Relaxed structures from a DFT study of interstitial H in amorphous Ga-Zn oxide (Ga:Zn = 1:2)

They can include metastable forms and reference structures, such as a clean host or a free molecule. Learned potentials proposed many of the starting structures, and made any amorphous part.

A periodic cell (Ga24HO84Zn48, charge -1), relaxed in HSE06:
157
Lattice="12.5613 0 0 0 12.5613 0 0 0 12.5613" pbc="T T T"
O 4.787 2.642 0.129
Zn 0.65 4.091 0.131
O 11.969 2.607 0.328
Ga 6.922 10.959 0.294
O 5.373 11.925 0.347
O 2.221 12.184 0.391
Zn 6.423 3.602 0.511
O 7.529 1.735 0.61
O 6.518 9.189 0.566
O 2.957 9.537 0.646
O 11.399 10.9 0.712
O 0.668 7.768 0.924
Ga 8.958 6.415 1.001
O 10.487 7.4 1.022
Zn 4.689 8.943 1.216
O 9.271 4.601 1.345
O 8.309 11.576 1.312
Zn 3.354 2.591 1.422
Zn 10.905 3.647 1.464
Zn 0.709 11.613 1.546
Zn 3.862 11.824 1.55
O 12.387 5.066 1.749
Ga 11.993 6.855 1.939
Ga 10.035 11.388 1.886
O 4.611 7.216 1.972
O 6.523 4.552 2.126
Zn 6.253 6.454 2.142
Zn 1.771 8.891 2.07
Ga 7.961 0.854 2.206
O 9.913 0.632 2.409
O 8.062 6.938 2.503
O 0.379 0.699 2.587
O 3.572 0.904 2.684
O 4.453 10.328 2.704
Ga 8.193 4.227 2.81
O 2.183 3.091 2.985
O 1.28 10.623 3.123
O 6.553 12.56 3.094
O 7.939 2.452 3.321
Zn 0.45 4.146 3.344
Ga 11.352 1.219 3.404
Ga 1.902 1.275 3.447
O 10.419 10.463 3.411
O 11.372 3.046 3.525
Zn 3.92 7.203 3.73
O 12.099 7.396 3.663
Ga 5.881 10.951 3.702
O 2.213 8.087 3.805
Zn 5.002 0.842 4.037
O 7.064 9.683 4.204
Zn 3.02 10.258 4.218
Zn 12.196 11.03 4.215
Zn 3.059 4.176 4.343
O 9.093 4.886 4.27
O 4.446 5.446 4.404
Zn 8.668 6.768 4.35
Zn 8.923 10.254 4.621
O 1.37 5.155 4.658
Ga 1.025 6.949 4.805
O 4.622 11.609 4.925
O 11.423 0.244 4.974
Ga 7.501 2.578 5.139
Zn 10.304 3.627 5.115
Zn 11.302 8.445 5.139
O 1.715 0.975 5.21
O 6.877 6.788 5.204
O 4.598 8.482 5.202
O 5.926 1.73 5.391
O 9.374 8.392 5.395
Ga 6.391 8.52 5.432
Ga 5.707 5.469 5.689
O 12.317 9.954 5.797
O 9.116 2.241 5.865
O 8.429 11.546 5.931
Zn 9.674 0.384 6.098
O 6.846 4.098 6.113
O 3.341 3.424 6.178
O 12.117 6.977 6.218
O 2.731 10.19 6.305
O 2.198 7.138 6.379
Zn 12.474 0.641 6.64
Ga 2.491 1.838 6.611
Ga 3.438 8.459 6.618
Zn 5.106 2.58 6.846
O 11.208 4.094 6.811
Zn 4.248 11.592 6.807
Zn 2.849 5.28 6.867
O 9.156 6.284 7.15
Ga 1.011 10.306 7.064
Ga 10.962 5.874 7.153
Ga 8.792 8.105 7.156
O 7.049 8.767 7.166
O 4.767 5.728 7.315
O 3.849 0.879 7.388
Zn 7.296 11.211 7.403
Zn 7.958 4.821 7.581
O 10.772 0.951 7.652
O 1.047 2.032 7.698
Zn 0.74 7.105 7.915
O 0.789 11.913 7.855
Zn 10.194 2.755 8.14
Zn 0.301 3.751 8.112
O 4.188 8.391 8.249
O 1.544 5.222 8.287
O 5.576 11.433 8.251
O 1.074 9.01 8.406
O 5.41 3.11 8.623
Zn 5.967 7.702 8.587
O 8.529 3.445 8.726
O 9.491 8.741 8.701
O 11.618 6.385 8.795
O 8.596 11.51 8.832
Ga 5.123 4.879 8.946
Zn 1.363 0.682 9.193
Zn 4.59 0.672 9.227
O 6.767 5.811 9.201
Zn 10.397 12.488 9.165
O 11.595 3.305 9.52
Zn 7.036 2.69 9.597
Zn 2.908 8.903 9.598
Zn 12.443 9.633 9.79
Zn 10.316 7.467 9.907
Ga 9.082 10.105 9.953
Zn 5.609 10.401 9.979
Zn 2.172 5.607 10.108
O 10.862 10.83 10.101
O 2.994 1.273 10.238
O 6.363 8.59 10.208
Zn 7.882 0.089 10.295
O 6.217 1.064 10.298
O 3.885 4.769 10.27
Zn 11.361 5.025 10.308
O 3.703 10.491 10.41
O 9.634 5.839 10.649
O 2.161 7.485 10.626
O 9.553 0.998 10.689
Ga 7.894 5.402 10.717
O 0.127 0.737 10.774
O 11.779 8.216 11.022
O 7.319 10.959 11.049
Zn 11.305 2.153 11.106
Zn 3.636 3.02 11.051
O 0.9 10.46 11.199
O 7.247 3.795 11.298
O 0.488 5.49 11.341
O 9.086 8.967 11.448
Zn 11.967 11.681 11.519
H 10.026 3.468 11.684
Ga 0.709 7.352 11.7
Ga 7.329 8.347 11.71
Ga 2.573 10.659 11.827
Zn 1.664 1.205 11.894
Zn 8.805 2.467 11.895
Zn 5.815 1.067 12.23
O 7.596 6.569 12.237
O 2.195 2.981 12.454
Zn 10.792 9.028 12.518

A periodic cell (Ga24HO84Zn48, charge -1), relaxed in r2SCAN:
157
Lattice="12.5613 0 0 0 12.5613 0 0 0 12.5613" pbc="T T T"
O 4.722 2.62 0.026
Zn 0.341 3.972 0.083
O 5.532 11.874 0.324
O 2.371 12.15 0.39
Zn 6.436 3.515 0.464
O 6.595 9.252 0.547
O 7.567 1.691 0.621
O 2.94 9.371 0.597
Ga 7.118 11.019 0.644
O 10.448 6.963 0.819
Ga 8.83 6.183 0.938
O 0.649 7.598 0.954
O 11.546 11.759 0.984
Zn 4.729 9.019 1.187
O 9.014 4.339 1.267
Zn 3.316 2.688 1.352
Zn 4 11.948 1.53
Ga 10.224 10.544 1.588
Zn 0.795 11.828 1.606
O 8.527 11.553 1.725
Zn 10.687 3.385 1.753
O 12.277 4.829 1.759
Ga 11.923 6.657 1.88
O 4.582 7.318 1.998
Zn 1.723 8.85 2.031
O 6.309 4.497 2.068
Zn 6.131 6.399 2.137
Ga 8.094 0.878 2.269
O 9.911 1.443 2.311
O 0.509 0.993 2.524
O 7.985 6.779 2.453
O 4.453 10.383 2.643
O 3.658 1.015 2.659
Ga 7.967 4.16 2.818
O 6.536 0.007 3.048
O 2.293 3.235 2.964
O 1.323 10.686 3.096
Ga 11.403 1.225 3.332
O 7.602 2.442 3.396
Zn 0.511 4.199 3.419
O 10.532 10.294 3.437
Ga 2.007 1.424 3.462
O 12.018 7.231 3.606
O 11.526 3.066 3.692
Zn 3.878 7.329 3.747
Ga 5.847 10.991 3.709
O 2.129 8.122 3.813
Zn 5.086 0.951 4.016
O 8.988 4.812 4.216
O 7.038 9.708 4.182
Zn 2.976 10.406 4.179
Zn 12.233 11.026 4.16
Zn 3.16 4.268 4.312
Zn 8.646 6.716 4.292
O 4.485 5.574 4.393
Zn 8.92 10.278 4.481
O 1.439 5.201 4.754
Ga 0.969 6.991 4.823
O 11.425 0.213 4.886
Zn 11.246 8.502 4.923
O 4.53 11.671 4.859
Zn 10.271 3.62 5.063
O 1.75 1.028 5.198
Ga 7.452 2.547 5.231
O 4.602 8.533 5.237
O 6.904 6.804 5.264
O 9.323 8.35 5.27
Ga 6.406 8.544 5.433
O 5.954 1.57 5.57
Ga 5.683 5.529 5.734
O 12.326 9.917 5.728
O 9.113 2.221 5.864
O 8.474 11.471 5.917
Zn 9.676 0.346 6.019
O 3.398 3.48 6.164
O 6.74 4.082 6.161
O 12.072 7.051 6.186
O 2.695 10.256 6.315
O 2.176 7.234 6.434
Zn 12.471 0.665 6.559
Ga 2.482 1.927 6.603
Ga 3.429 8.551 6.643
O 11.159 4.114 6.748
Zn 4.17 11.698 6.73
Zn 2.776 5.336 6.788
Zn 5.116 2.61 6.898
Ga 0.943 10.311 7.043
Ga 10.939 5.899 7.099
O 9.12 6.291 7.133
Ga 8.831 8.131 7.053
O 7.072 8.801 7.184
O 4.716 5.81 7.349
Zn 7.281 11.152 7.35
O 3.784 0.924 7.427
O 10.743 0.915 7.597
Zn 7.933 4.848 7.559
O 1.003 2.057 7.657
O 0.729 11.938 7.805
Zn 0.677 7.13 7.914
Zn 10.112 2.738 8.006
Zn 0.233 3.784 8.016
O 5.536 11.465 8.126
O 1.501 5.216 8.227
O 4.202 8.557 8.307
O 0.963 9.044 8.424
O 9.724 8.774 8.495
O 8.46 3.421 8.639
Zn 5.977 7.679 8.581
O 5.367 3.107 8.712
O 11.593 6.332 8.769
O 8.475 11.437 8.894
Ga 5.025 4.886 8.954
Zn 1.378 0.663 9.12
Zn 10.398 12.485 9.127
Zn 4.6 0.755 9.212
O 6.679 5.831 9.226
O 11.517 3.285 9.392
Zn 5.144 10.183 9.505
Zn 7.054 2.669 9.636
Zn 2.681 8.87 9.572
Zn 10.252 7.389 9.839
Ga 9.209 10.017 9.808
Zn 12.377 9.607 9.884
Zn 2.028 5.551 10.084
O 10.855 10.899 10.128
Zn 7.899 0.148 10.249
O 2.976 1.306 10.194
O 6.299 8.781 10.152
O 6.215 1.009 10.292
O 3.786 4.796 10.284
Zn 11.298 4.948 10.306
O 3.441 10.511 10.313
O 9.541 1.174 10.605
O 9.573 5.74 10.583
O 1.995 7.436 10.573
Ga 7.827 5.381 10.692
O 0.207 0.645 10.762
Zn 11.399 1.982 10.804
Zn 3.517 3.045 11.026
O 11.634 8.173 11.045
O 8.965 8.714 11.102
O 7.428 3.706 11.331
O 0.395 5.421 11.32
O 0.777 10.354 11.373
Ga 7.231 8.343 11.649
O 8.165 11.31 11.627
Ga 0.57 7.304 11.708
Zn 11.918 11.65 11.686
Zn 1.796 1.072 11.834
Ga 2.494 10.565 11.877
H 8.991 11.623 12.026
Zn 9.051 2.526 12.112
Zn 5.872 1.053 12.242
O 7.459 6.539 12.181
O 11.037 3.061 12.376
O 1.958 2.914 12.459
Zn 10.434 8.784 12.554

A periodic cell (Ga24HO84Zn48, charge -1), relaxed in HSE06:
157
Lattice="12.5613 0 0 0 12.5613 0 0 0 12.5613" pbc="T T T"
O 4.722 2.626 0.042
Zn 0.331 3.987 0.087
O 5.535 11.887 0.341
O 2.368 12.152 0.381
Zn 6.44 3.514 0.463
O 6.592 9.259 0.545
O 7.566 1.696 0.622
O 2.94 9.391 0.613
Ga 7.112 11.022 0.652
O 10.441 6.964 0.829
Ga 8.824 6.192 0.955
O 0.636 7.601 0.952
O 11.555 11.757 0.978
Zn 4.726 9.015 1.197
O 9.012 4.353 1.279
Zn 3.32 2.682 1.375
Zn 3.993 11.94 1.53
Ga 10.227 10.556 1.585
Zn 0.8 11.829 1.611
O 8.526 11.562 1.715
Zn 10.681 3.392 1.753
O 12.273 4.84 1.76
Ga 11.917 6.664 1.882
O 4.58 7.314 2
Zn 1.725 8.84 2.035
O 6.316 4.497 2.065
Zn 6.126 6.391 2.127
Ga 8.096 0.876 2.264
O 9.908 1.441 2.319
O 0.513 0.989 2.538
O 7.974 6.798 2.452
O 3.654 1.013 2.661
O 4.459 10.385 2.653
Ga 7.964 4.15 2.817
O 2.293 3.224 2.982
O 1.326 10.689 3.104
O 6.551 12.553 3.057
Ga 11.406 1.229 3.328
O 7.595 2.438 3.389
Zn 0.513 4.191 3.406
O 10.531 10.297 3.429
Ga 2.009 1.418 3.47
O 12.013 7.225 3.607
O 11.522 3.066 3.681
Ga 5.846 10.986 3.72
Zn 3.876 7.323 3.75
O 2.121 8.092 3.804
Zn 5.101 0.939 4.008
O 8.976 4.806 4.211
O 7.029 9.711 4.214
Zn 2.975 10.441 4.19
Zn 12.229 11.019 4.166
Zn 3.141 4.271 4.331
Zn 8.631 6.711 4.286
O 4.478 5.564 4.4
Zn 8.923 10.261 4.483
O 1.424 5.192 4.753
Ga 0.967 6.976 4.816
O 11.44 0.22 4.877
Zn 11.252 8.496 4.931
O 4.532 11.677 4.86
Zn 10.269 3.62 5.055
O 1.775 1.02 5.202
Ga 7.455 2.542 5.223
O 4.605 8.517 5.246
O 6.895 6.795 5.261
O 9.329 8.337 5.27
Ga 6.402 8.532 5.446
O 5.955 1.582 5.562
Ga 5.677 5.526 5.732
O 12.33 9.916 5.735
O 9.114 2.216 5.839
O 8.511 11.465 5.915
Zn 9.697 0.352 6.005
O 3.388 3.477 6.172
O 6.733 4.079 6.152
O 12.072 7.038 6.177
O 2.699 10.252 6.313
O 2.176 7.23 6.425
Zn 12.478 0.659 6.563
Ga 2.492 1.917 6.608
Ga 3.424 8.549 6.639
O 11.163 4.114 6.74
Zn 4.201 11.709 6.742
Zn 2.781 5.343 6.806
Zn 5.122 2.653 6.866
Ga 8.835 8.109 7.046
Ga 0.954 10.311 7.042
Ga 10.943 5.892 7.094
O 9.129 6.277 7.126
O 7.081 8.755 7.187
Zn 7.315 11.141 7.333
O 3.798 0.934 7.439
O 4.721 5.776 7.355
O 10.75 0.91 7.595
O 1.009 2.059 7.647
Zn 7.935 4.84 7.552
O 0.75 11.938 7.799
Zn 0.673 7.137 7.893
Zn 10.127 2.735 8.001
Zn 0.238 3.783 8.008
O 5.576 11.393 8.071
O 1.5 5.221 8.233
O 4.19 8.529 8.3
O 0.972 9.045 8.419
O 9.73 8.763 8.478
O 8.457 3.395 8.601
Zn 5.973 7.682 8.595
O 5.367 3.09 8.711
O 11.596 6.331 8.755
O 8.488 11.428 8.9
Ga 5.029 4.872 8.966
Zn 1.353 0.681 9.124
Zn 10.368 12.482 9.121
Zn 4.578 0.965 9.229
O 6.672 5.817 9.239
O 11.524 3.288 9.388
Zn 5.139 10.195 9.491
Zn 7.076 2.681 9.644
Zn 2.691 8.861 9.572
Zn 10.256 7.386 9.828
Ga 9.233 10.004 9.786
Zn 12.388 9.603 9.886
Zn 2.032 5.575 10.079
O 10.862 10.894 10.115
O 2.937 1.377 10.203
O 6.272 8.772 10.167
Zn 7.884 0.12 10.257
O 6.219 1.021 10.29
O 3.786 4.805 10.285
Zn 11.302 4.956 10.29
O 3.449 10.49 10.329
O 9.564 5.735 10.543
O 9.523 1.178 10.589
O 1.994 7.444 10.594
Ga 7.824 5.397 10.703
O 0.195 0.656 10.767
Zn 11.382 1.989 10.8
O 11.635 8.166 11.037
Zn 3.478 3.095 11.095
O 8.956 8.72 11.082
O 7.436 3.72 11.332
O 0.393 5.424 11.319
O 0.783 10.355 11.369
Ga 7.229 8.358 11.646
O 8.148 11.303 11.636
Ga 0.563 7.301 11.711
Zn 11.923 11.645 11.678
Zn 1.783 1.081 11.838
Ga 2.494 10.562 11.879
H 8.978 11.591 12.035
Zn 9.049 2.515 12.109
Zn 5.87 1.057 12.24
O 7.474 6.555 12.182
O 11.031 3.057 12.38
O 1.95 2.917 12.495
Zn 10.426 8.778 12.544
